Relaxed structures from a DFT study of interstitial B at the 1/2⟨110⟩ edge dislocation in Al (Fm-3m)

They can include metastable forms and reference structures, such as a clean host or a free molecule. Learned potentials proposed many of the starting structures, and made any amorphous part.

The defect in the dipole's cell (Al744B), relaxed in PBEsol with the first 506 atoms held:
745
Lattice="44.2214 0 0 0.0733 27.8419 2.4589 0 0 9.8355" pbc="T T T"
Al 5.705 1.381 0.748
Al 17.616 1.38 0.744
Al 8.663 1.494 0.717
Al 11.652 1.538 0.703
Al 14.649 1.497 0.713
Al 23.516 1.069 0.798
Al 44.054 1.094 0.795
Al 2.763 1.239 0.775
Al 20.571 1.227 0.774
Al 29.549 7.71 0.784
Al 32.38 7.662 0.786
Al 35.214 7.672 0.785
Al 38.047 7.735 0.78
Al 26.724 7.805 0.781
Al 40.875 7.838 0.775
Al 23.913 7.932 0.781
Al 43.688 7.966 0.775
Al 2.254 8.104 0.787
Al 21.132 8.079 0.795
Al 18.395 8.247 0.841
Al 4.997 8.258 0.827
Al 7.69 8.405 0.917
Al 15.707 8.394 0.939
Al 10.361 8.413 1.019
Al 13.035 8.398 1.031
Al 7.086 3.719 1.524
Al 16.238 3.718 1.517
Al 10.112 3.793 1.476
Al 13.195 3.79 1.47
Al 25.085 3.265 1.61
Al 42.499 3.298 1.605
Al 1.188 3.435 1.587
Al 22.164 3.411 1.589
Al 4.118 3.578 1.564
Al 19.221 3.568 1.561
Al 30.992 10.008 1.591
Al 33.796 9.988 1.591
Al 36.602 10.023 1.591
Al 28.193 10.083 1.593
Al 39.405 10.11 1.591
Al 25.406 10.202 1.598
Al 42.198 10.234 1.595
Al 0.751 10.38 1.605
Al 22.637 10.352 1.61
Al 3.505 10.539 1.625
Al 19.889 10.521 1.634
Al 22.864 17.443 1.628
Al 0.529 17.454 1.637
Al 3.306 17.599 1.646
Al 20.097 17.596 1.641
Al 6.101 17.719 1.649
Al 17.312 17.719 1.646
Al 8.904 17.8 1.65
Al 11.71 17.828 1.65
Al 14.514 17.8 1.649
Al 6.241 10.697 1.658
Al 17.155 10.689 1.668
Al 8.977 10.79 1.696
Al 11.7 10.8 1.716
Al 14.421 10.78 1.704
Al 11.655 6.036 2.095
Al 8.524 6.027 2.199
Al 14.783 6.018 2.173
Al 5.454 5.922 2.335
Al 17.883 5.912 2.322
Al 32.364 5.342 2.441
Al 29.497 5.393 2.436
Al 35.23 5.352 2.439
Al 38.097 5.42 2.431
Al 26.625 5.492 2.425
Al 40.967 5.527 2.42
Al 23.745 5.62 2.411
Al 43.842 5.652 2.407
Al 2.512 5.784 2.388
Al 20.845 5.761 2.386
Al 26.855 12.482 2.41
Al 40.745 12.508 2.413
Al 24.095 12.63 2.425
Al 43.51 12.657 2.426
Al 2.047 12.819 2.445
Al 21.346 12.799 2.448
Al 1.468 26.739 2.443
Al 22.008 26.727 2.445
Al 4.394 26.88 2.424
Al 19.069 26.879 2.423
Al 7.321 27.003 2.404
Al 16.133 27.007 2.401
Al 4.802 12.976 2.467
Al 18.598 12.964 2.473
Al 7.563 13.094 2.491
Al 10.326 13.146 2.512
Al 13.083 13.143 2.515
Al 15.841 13.085 2.497
Al 1.818 19.867 2.466
Al 21.592 19.866 2.459
Al 4.633 19.992 2.464
Al 18.784 19.995 2.46
Al 7.463 20.091 2.46
Al 10.297 20.148 2.455
Al 13.13 20.15 2.454
Al 15.961 20.096 2.456
Al 22.045 1.147 3.245
Al 1.297 1.166 3.244
Al 4.233 1.311 3.221
Al 19.095 1.305 3.219
Al 7.181 1.444 3.191
Al 16.135 1.446 3.186
Al 10.153 1.526 3.166
Al 13.155 1.528 3.164
Al 30.964 7.679 3.245
Al 33.797 7.66 3.245
Al 36.631 7.697 3.241
Al 28.135 7.753 3.241
Al 39.463 7.782 3.236
Al 25.316 7.866 3.239
Al 42.284 7.9 3.233
Al 0.865 8.034 3.237
Al 22.517 8.003 3.244
Al 3.632 8.179 3.261
Al 19.757 8.16 3.271
Al 6.349 8.34 3.325
Al 17.047 8.333 3.343
Al 0.611 15.098 3.266
Al 22.78 15.08 3.26
Al 20.027 15.244 3.281
Al 3.373 15.255 3.282
Al 6.145 15.385 3.292
Al 17.263 15.379 3.293
Al 8.927 15.467 3.3
Al 11.709 15.494 3.305
Al 14.488 15.464 3.302
Al 3.112 22.243 3.283
Al 20.329 22.245 3.282
Al 5.983 22.359 3.272
Al 8.851 22.444 3.263
Al 14.583 22.448 3.261
Al 17.453 22.364 3.269
Al 11.717 22.477 3.258
Al 9.027 8.428 3.433
Al 11.697 8.394 3.499
Al 14.37 8.41 3.452
Al 11.652 3.796 3.923
Al 2.65 3.506 4.036
Al 20.697 3.488 4.035
Al 17.735 3.647 4
Al 5.596 3.651 4.005
Al 8.59 3.769 3.958
Al 14.726 3.768 3.95
Al 32.394 9.991 4.05
Al 35.199 9.999 4.049
Al 38.005 10.061 4.05
Al 26.541 3.199 4.078
Al 41.047 3.233 4.072
Al 23.627 3.337 4.059
Al 43.952 3.366 4.055
Al 29.592 10.04 4.051
Al 26.798 10.138 4.054
Al 40.803 10.168 4.051
Al 24.019 10.274 4.062
Al 43.587 10.305 4.057
Al 21.261 10.434 4.079
Al 2.13 10.458 4.072
Al 4.874 10.62 4.099
Al 18.521 10.609 4.109
Al 15.787 10.747 4.146
Al 7.609 10.757 4.136
Al 1.915 17.529 4.102
Al 21.483 17.522 4.095
Al 4.702 17.663 4.107
Al 18.706 17.662 4.103
Al 7.502 17.765 4.108
Al 10.307 17.821 4.109
Al 13.113 17.821 4.108
Al 15.914 17.766 4.107
Al 1.567 24.467 4.101
Al 21.895 24.46 4.102
Al 4.472 24.598 4.084
Al 18.979 24.6 4.082
Al 7.372 24.71 4.068
Al 16.072 24.715 4.065
Al 10.271 24.779 4.057
Al 13.17 24.782 4.056
Al 10.341 10.801 4.169
Al 13.059 10.794 4.173
Al 10.096 6.039 4.586
Al 13.213 6.032 4.57
Al 6.968 5.985 4.738
Al 16.353 5.978 4.715
Al 19.376 5.836 4.822
Al 3.973 5.853 4.828
Al 11.724 27.094 4.846
Al 33.797 5.339 4.899
Al 28.062 5.438 4.89
Al 30.931 5.361 4.898
Al 36.663 5.38 4.894
Al 39.532 5.47 4.885
Al 25.187 5.554 4.878
Al 42.403 5.588 4.873
Al 1.063 5.718 4.858
Al 22.299 5.689 4.859
Al 25.473 12.552 4.875
Al 42.129 12.58 4.878
Al 0.669 12.738 4.894
Al 22.72 12.714 4.894
Al 3.424 12.899 4.914
Al 19.973 12.884 4.919
Al 6.181 13.042 4.938
Al 17.221 13.032 4.944
Al 3.223 19.931 4.925
Al 20.191 19.933 4.919
Al 6.047 20.046 4.921
Al 17.374 20.05 4.917
Al 8.88 20.126 4.916
Al 14.546 20.129 4.914
Al 11.713 20.156 4.913
Al 23.481 26.648 4.915
Al 44.226 26.667 4.911
Al 2.931 26.811 4.892
Al 20.538 26.804 4.893
Al 5.857 26.946 4.872
Al 17.601 26.947 4.871
Al 8.787 27.05 4.854
Al 14.664 27.054 4.852
Al 8.945 13.128 4.961
Al 14.462 13.121 4.967
Al 11.705 13.151 4.976
Al 8.663 1.494 5.635
Al 11.652 1.538 5.621
Al 14.649 1.497 5.631
Al 23.516 1.069 5.716
Al 44.054 1.094 5.713
Al 2.763 1.239 5.692
Al 20.571 1.227 5.692
Al 5.705 1.381 5.666
Al 17.616 1.38 5.662
Al 29.549 7.71 5.702
Al 32.38 7.662 5.704
Al 35.214 7.672 5.702
Al 38.047 7.735 5.698
Al 26.724 7.805 5.698
Al 40.875 7.838 5.693
Al 23.913 7.932 5.698
Al 43.688 7.966 5.693
Al 2.254 8.104 5.704
Al 21.132 8.079 5.712
Al 4.997 8.258 5.745
Al 24.154 14.994 5.707
Al 43.454 15.017 5.716
Al 1.99 15.178 5.734
Al 21.405 15.164 5.73
Al 4.758 15.325 5.746
Al 18.647 15.317 5.747
Al 1.674 22.179 5.749
Al 21.772 22.178 5.749
Al 4.548 22.304 5.736
Al 18.89 22.308 5.734
Al 7.418 22.407 5.726
Al 16.018 22.412 5.723
Al 10.284 22.468 5.719
Al 13.15 22.47 5.718
Al 18.395 8.247 5.759
Al 7.69 8.405 5.835
Al 7.536 15.433 5.756
Al 15.876 15.428 5.757
Al 10.318 15.488 5.762
Al 13.099 15.486 5.763
Al 10.361 8.413 5.937
Al 13.035 8.397 5.948
Al 15.707 8.394 5.856
Al 7.086 3.719 6.442
Al 16.238 3.718 6.435
Al 10.112 3.792 6.393
Al 13.195 3.789 6.388
Al 25.085 3.265 6.528
Al 42.499 3.298 6.522
Al 1.188 3.435 6.505
Al 22.164 3.411 6.507
Al 4.118 3.578 6.481
Al 19.221 3.568 6.479
Al 30.992 10.008 6.509
Al 33.796 9.988 6.508
Al 36.602 10.023 6.508
Al 28.193 10.083 6.511
Al 39.405 10.11 6.509
Al 25.406 10.202 6.516
Al 42.198 10.234 6.512
Al 0.751 10.38 6.522
Al 22.637 10.352 6.528
Al 3.505 10.539 6.543
Al 22.864 17.443 6.545
Al 20.435 24.532 6.55
Al 5.922 24.658 6.534
Al 17.525 24.662 6.532
Al 8.822 24.752 6.52
Al 11.72 24.79 6.514
Al 14.621 24.756 6.518
Al 19.889 10.521 6.552
Al 6.241 10.697 6.576
Al 17.155 10.689 6.586
Al 8.977 10.79 6.614
Al 11.7 10.8 6.634
Al 14.421 10.78 6.622
Al 0.529 17.454 6.555
Al 3.306 17.599 6.564
Al 20.097 17.596 6.559
Al 6.101 17.719 6.567
Al 17.312 17.719 6.564
Al 8.904 17.8 6.567
Al 11.71 17.828 6.567
Al 14.514 17.8 6.566
Al 3.02 24.534 6.551
Al 11.655 6.036 7.013
Al 8.525 6.027 7.116
Al 14.782 6.018 7.09
Al 17.883 5.912 7.24
Al 38.097 5.42 7.349
Al 26.625 5.492 7.343
Al 40.967 5.527 7.338
Al 23.745 5.62 7.328
Al 43.842 5.652 7.325
Al 2.512 5.784 7.306
Al 20.845 5.761 7.304
Al 5.454 5.922 7.253
Al 26.855 12.481 7.327
Al 40.745 12.508 7.331
Al 24.095 12.63 7.343
Al 43.51 12.657 7.344
Al 4.394 26.88 7.342
Al 19.069 26.879 7.341
Al 7.321 27.003 7.321
Al 16.133 27.007 7.319
Al 10.255 27.081 7.307
Al 13.195 27.084 7.307
Al 32.364 5.342 7.358
Al 29.497 5.393 7.354
Al 35.23 5.352 7.356
Al 2.047 12.819 7.362
Al 21.346 12.799 7.365
Al 4.802 12.976 7.385
Al 18.598 12.964 7.391
Al 7.563 13.094 7.408
Al 10.326 13.146 7.43
Al 13.083 13.143 7.433
Al 15.841 13.085 7.415
Al 1.818 19.867 7.383
Al 21.592 19.866 7.376
Al 4.633 19.992 7.382
Al 18.784 19.995 7.377
Al 7.463 20.091 7.377
Al 10.297 20.148 7.373
Al 13.13 20.15 7.372
Al 15.961 20.096 7.374
Al 1.468 26.739 7.361
Al 22.008 26.727 7.363
Al 4.233 1.311 8.139
Al 19.095 1.305 8.136
Al 7.181 1.444 8.108
Al 16.135 1.446 8.104
Al 10.153 1.526 8.083
Al 13.154 1.528 8.081
Al 22.045 1.147 8.163
Al 1.297 1.166 8.161
Al 30.964 7.68 8.162
Al 33.797 7.66 8.162
Al 36.631 7.697 8.159
Al 28.135 7.753 8.158
Al 39.463 7.782 8.153
Al 25.316 7.866 8.156
Al 42.284 7.9 8.15
Al 0.865 8.034 8.155
Al 22.518 8.003 8.161
Al 3.632 8.179 8.178
Al 19.757 8.159 8.188
Al 6.349 8.34 8.242
Al 0.611 15.098 8.184
Al 22.78 15.08 8.178
Al 20.027 15.244 8.198
Al 3.373 15.255 8.199
Al 6.145 15.385 8.21
Al 17.263 15.379 8.211
Al 8.927 15.467 8.218
Al 11.709 15.494 8.223
Al 14.488 15.464 8.22
Al 3.112 22.243 8.201
Al 20.329 22.245 8.2
Al 5.983 22.359 8.19
Al 8.851 22.444 8.18
Al 14.583 22.448 8.178
Al 17.453 22.364 8.187
Al 11.717 22.477 8.176
Al 17.047 8.334 8.26
Al 9.026 8.428 8.35
Al 11.697 8.394 8.416
Al 14.37 8.41 8.369
Al 11.652 3.796 8.841
Al 17.735 3.647 8.917
Al 5.597 3.651 8.922
Al 8.59 3.769 8.875
Al 14.726 3.768 8.867
Al 26.541 3.199 8.996
Al 41.047 3.233 8.989
Al 23.627 3.337 8.976
Al 43.952 3.366 8.972
Al 2.649 3.506 8.953
Al 20.697 3.488 8.953
Al 29.592 10.04 8.968
Al 32.394 9.991 8.967
Al 35.199 9.999 8.967
Al 26.798 10.138 8.971
Al 38.005 10.061 8.967
Al 40.803 10.168 8.969
Al 24.019 10.274 8.979
Al 43.587 10.305 8.975
Al 21.261 10.434 8.996
Al 2.13 10.458 8.99
Al 4.874 10.62 9.017
Al 18.522 10.609 9.026
Al 1.915 17.529 9.019
Al 21.483 17.522 9.012
Al 4.702 17.663 9.024
Al 18.706 17.662 9.021
Al 7.502 17.765 9.025
Al 10.307 17.821 9.026
Al 13.113 17.821 9.025
Al 15.914 17.766 9.024
Al 1.567 24.467 9.018
Al 21.895 24.46 9.019
Al 4.472 24.598 9.001
Al 18.979 24.6 8.999
Al 7.372 24.71 8.985
Al 16.072 24.715 8.983
Al 10.271 24.779 8.975
Al 13.17 24.782 8.974
Al 15.787 10.747 9.063
Al 7.609 10.757 9.053
Al 10.341 10.801 9.086
Al 13.059 10.794 9.09
Al 10.095 6.039 9.503
Al 13.213 6.032 9.488
Al 16.352 5.978 9.631
Al 19.376 5.836 9.739
Al 3.973 5.853 9.745
Al 6.968 5.985 9.654
Al 33.797 5.339 9.816
Al 28.062 5.438 9.807
Al 30.931 5.361 9.815
Al 36.663 5.38 9.811
Al 39.532 5.47 9.802
Al 25.187 5.554 9.795
Al 42.403 5.588 9.79
Al 1.063 5.718 9.775
Al 22.299 5.689 9.777
Al 25.473 12.552 9.792
Al 42.129 12.58 9.795
Al 0.669 12.738 9.811
Al 22.72 12.714 9.812
Al 3.424 12.899 9.832
Al 19.973 12.884 9.837
Al 3.223 19.932 9.842
Al 20.191 19.933 9.836
Al 6.047 20.046 9.838
Al 17.374 20.05 9.834
Al 8.88 20.126 9.833
Al 14.546 20.129 9.831
Al 11.713 20.156 9.83
Al 23.481 26.648 9.833
Al 44.226 26.667 9.828
Al 2.931 26.811 9.81
Al 20.538 26.804 9.81
Al 5.857 26.946 9.79
Al 17.601 26.948 9.788
Al 8.787 27.05 9.771
Al 11.724 27.094 9.764
Al 14.664 27.054 9.77
Al 6.181 13.042 9.855
Al 17.221 13.032 9.861
Al 8.945 13.128 9.878
Al 14.462 13.122 9.884
Al 11.705 13.151 9.893
Al 24.154 14.994 10.624
Al 43.454 15.017 10.633
Al 21.405 15.164 10.648
Al 7.418 22.407 10.643
Al 16.018 22.412 10.64
Al 10.284 22.468 10.636
Al 13.15 22.47 10.635
Al 1.99 15.178 10.651
Al 4.758 15.325 10.664
Al 18.647 15.317 10.664
Al 7.536 15.433 10.673
Al 15.876 15.428 10.674
Al 10.318 15.488 10.68
Al 13.099 15.486 10.681
Al 1.674 22.179 10.666
Al 21.772 22.178 10.667
Al 4.548 22.304 10.654
Al 18.89 22.308 10.651
Al 17.525 24.662 11.449
Al 8.822 24.751 11.437
Al 11.72 24.79 11.431
Al 14.621 24.756 11.435
Al 3.02 24.534 11.468
Al 20.435 24.532 11.468
Al 5.922 24.658 11.452
Al 10.255 27.081 12.225
Al 13.195 27.084 12.224
Al 32.331 0.717 0.833
Al 35.261 0.728 0.831
Al 29.399 0.791 0.824
Al 38.19 0.82 0.818
Al 26.455 0.924 0.816
Al 41.125 0.955 0.809
Al 30.902 3.049 1.631
Al 33.798 3.022 1.633
Al 27.998 3.139 1.623
Al 36.692 3.068 1.627
Al 39.593 3.171 1.616
Al 31.08 17.007 1.564
Al 33.8 16.951 1.585
Al 36.526 17.011 1.578
Al 28.343 17.11 1.584
Al 39.263 17.136 1.599
Al 25.612 17.277 1.61
Al 41.997 17.3 1.622
Al 32.466 19.416 2.25
Al 29.797 19.395 2.345
Al 35.128 19.395 2.266
Al 32.405 12.319 2.403
Al 35.188 12.325 2.405
Al 29.626 12.375 2.405
Al 37.97 12.392 2.408
Al 37.801 19.414 2.378
Al 27.112 19.557 2.412
Al 40.498 19.584 2.433
Al 24.373 19.716 2.447
Al 43.25 19.73 2.458
Al 33.872 26.248 2.503
Al 30.892 26.289 2.487
Al 36.844 26.314 2.482
Al 27.901 26.426 2.49
Al 39.82 26.455 2.479
Al 24.949 26.576 2.466
Al 42.762 26.6 2.459
Al 33.798 14.643 3.212
Al 31.039 14.676 3.209
Al 36.559 14.686 3.218
Al 28.279 14.769 3.221
Al 39.323 14.789 3.232
Al 25.529 14.915 3.24
Al 42.076 14.94 3.25
Al 33.796 0.711 3.288
Al 30.864 0.75 3.289
Al 36.727 0.772 3.285
Al 27.925 0.857 3.278
Al 39.659 0.887 3.272
Al 24.983 0.998 3.265
Al 42.592 1.026 3.26
Al 26.109 21.967 3.327
Al 41.576 21.985 3.314
Al 0.242 22.114 3.296
Al 23.207 22.107 3.298
Al 29.077 21.824 3.396
Al 38.637 21.846 3.358
Al 35.415 21.774 3.538
Al 32.348 21.776 3.584
Al 32.443 17.009 4.018
Al 35.16 17.009 4.025
Al 29.711 17.054 4.028
Al 37.895 17.072 4.042
Al 32.352 3.026 4.094
Al 35.243 3.038 4.091
Al 29.452 3.091 4.086
Al 38.142 3.118 4.081
Al 26.981 17.197 4.056
Al 40.625 17.225 4.071
Al 24.241 17.361 4.078
Al 43.372 17.378 4.09
Al 30.78 24.027 4.143
Al 36.948 24.048 4.134
Al 27.762 24.168 4.149
Al 39.946 24.194 4.136
Al 24.813 24.313 4.121
Al 42.881 24.333 4.115
Al 33.88 24.003 4.203
Al 33.801 19.439 4.706
Al 31.148 19.38 4.762
Al 36.45 19.381 4.792
Al 28.473 19.477 4.847
Al 31.014 12.341 4.86
Al 33.796 12.311 4.859
Al 28.237 12.421 4.866
Al 36.58 12.352 4.863
Al 39.362 12.443 4.869
Al 39.128 19.51 4.874
Al 25.753 19.639 4.891
Al 41.864 19.659 4.907
Al 0.417 19.799 4.923
Al 22.991 19.792 4.915
Al 29.393 26.359 4.947
Al 38.335 26.386 4.938
Al 26.421 26.503 4.935
Al 41.293 26.53 4.926
Al 32.367 26.266 4.957
Al 35.372 26.28 4.955
Al 35.26 0.726 5.747
Al 29.39 0.803 5.746
Al 38.196 0.829 5.739
Al 26.452 0.928 5.732
Al 41.128 0.958 5.726
Al 29.655 14.713 5.672
Al 32.417 14.652 5.657
Al 35.179 14.656 5.662
Al 37.946 14.726 5.681
Al 26.903 14.84 5.689
Al 40.7 14.864 5.7
Al 32.331 0.715 5.751
Al 37.132 21.807 5.832
Al 27.586 21.899 5.812
Al 40.115 21.922 5.788
Al 24.657 22.037 5.767
Al 43.021 22.05 5.761
Al 30.604 21.801 5.873
Al 33.866 21.797 6.155
Al 27.997 3.143 6.542
Al 36.691 3.071 6.546
Al 39.593 3.173 6.536
Al 31.066 17.004 6.472
Al 33.799 16.996 6.467
Al 36.542 17.003 6.483
Al 28.343 17.124 6.503
Al 39.263 17.149 6.518
Al 25.61 17.278 6.528
Al 41.998 17.3 6.541
Al 33.797 3.021 6.553
Al 30.903 3.05 6.551
Al 32.254 24.008 6.629
Al 35.48 24.011 6.622
Al 29.246 24.108 6.616
Al 38.469 24.13 6.603
Al 26.281 24.242 6.59
Al 41.421 24.265 6.582
Al 0.115 24.399 6.567
Al 23.352 24.387 6.57
Al 32.479 19.349 7.204
Al 35.133 19.311 7.221
Al 32.405 12.316 7.318
Al 35.188 12.322 7.319
Al 29.624 12.371 7.32
Al 37.973 12.387 7.324
Al 29.83 19.435 7.262
Al 37.773 19.459 7.299
Al 27.12 19.559 7.325
Al 40.492 19.586 7.346
Al 24.377 19.715 7.364
Al 43.248 19.729 7.375
Al 30.866 26.314 7.424
Al 33.87 26.255 7.399
Al 36.864 26.332 7.415
Al 27.896 26.435 7.401
Al 39.824 26.462 7.392
Al 24.947 26.578 7.383
Al 42.764 26.601 7.377
Al 33.798 14.65 8.115
Al 31.032 14.659 8.123
Al 36.566 14.666 8.131
Al 28.275 14.765 8.137
Al 39.326 14.786 8.147
Al 30.867 0.746 8.207
Al 33.797 0.707 8.212
Al 36.724 0.768 8.202
Al 27.918 0.864 8.202
Al 39.664 0.893 8.194
Al 24.983 0.998 8.185
Al 42.592 1.026 8.18
Al 25.526 14.914 8.156
Al 42.079 14.937 8.166
B 33.849 20.849 8.236
Al 26.1 21.967 8.243
Al 41.587 21.986 8.231
Al 0.245 22.114 8.213
Al 23.204 22.106 8.216
Al 29.025 21.843 8.321
Al 35.827 21.78 8.337
Al 38.695 21.863 8.288
Al 31.902 21.807 8.381
Al 29.703 17.041 8.943
Al 32.428 16.959 8.922
Al 35.175 16.959 8.933
Al 32.352 3.027 9.011
Al 35.244 3.039 9.008
Al 29.452 3.089 9.004
Al 38.141 3.116 8.999
Al 37.904 17.058 8.959
Al 26.98 17.197 8.972
Al 40.627 17.224 8.988
Al 24.241 17.361 8.996
Al 43.371 17.379 9.007
Al 33.875 23.962 9.01
Al 24.813 24.314 9.039
Al 42.882 24.333 9.034
Al 30.722 24.085 9.134
Al 36.994 24.089 9.11
Al 27.75 24.179 9.069
Al 39.958 24.205 9.057
Al 33.797 19.184 9.691
Al 31.115 19.335 9.693
Al 36.484 19.329 9.726
Al 31.012 12.334 9.781
Al 33.796 12.312 9.779
Al 36.582 12.345 9.784
Al 28.237 12.422 9.783
Al 39.361 12.444 9.786
Al 28.457 19.475 9.756
Al 39.148 19.505 9.786
Al 25.748 19.639 9.81
Al 41.87 19.66 9.825
Al 0.419 19.799 9.841
Al 22.989 19.791 9.832
Al 41.298 26.534 9.845
Al 32.387 26.252 9.879
Al 35.353 26.265 9.873
Al 29.364 26.383 9.882
Al 38.357 26.404 9.868
Al 26.418 26.508 9.854
Al 32.417 14.641 10.583
Al 35.179 14.645 10.588
Al 29.658 14.713 10.589
Al 37.942 14.728 10.6
Al 26.902 14.836 10.605
Al 40.701 14.86 10.615
Al 33.902 21.692 10.658
Al 27.592 21.896 10.74
Al 40.108 21.92 10.717
Al 24.659 22.037 10.687
Al 43.018 22.05 10.681
Al 30.731 21.766 10.924
Al 37.035 21.777 10.857
Al 32.374 23.958 11.533
Al 35.388 23.972 11.526
Al 29.258 24.081 11.541
Al 38.458 24.111 11.524
Al 26.284 24.241 11.51
Al 41.417 24.265 11.502
Al 0.114 24.399 11.484
Al 23.352 24.387 11.487
